Relaxed surfaces of LaP (Fm-3m)

Miller indices refer to the conventional cell with roughly a = 6.1 Å. A slab's termination, or an adsorbate's site, needn't be the most stable one. Unless it was free, the lattice is the bulk crystal's, which may come from another functional.

A (100) slab (5 La and 5 P atoms), relaxed in r2SCAN+rVV10:
10
Lattice="4.2783 0 0 0 4.2783 0 0 0 27.7408" pbc="T T F"
La 0 0 7.899
P 2.139 2.139 7.873
P 0 0 10.836
La 2.139 2.139 10.845
La 0 0 13.87
P 2.139 2.139 13.87
P 0 0 16.905
La 2.139 2.139 16.896
La 0 0 19.842
P 2.139 2.139 19.868
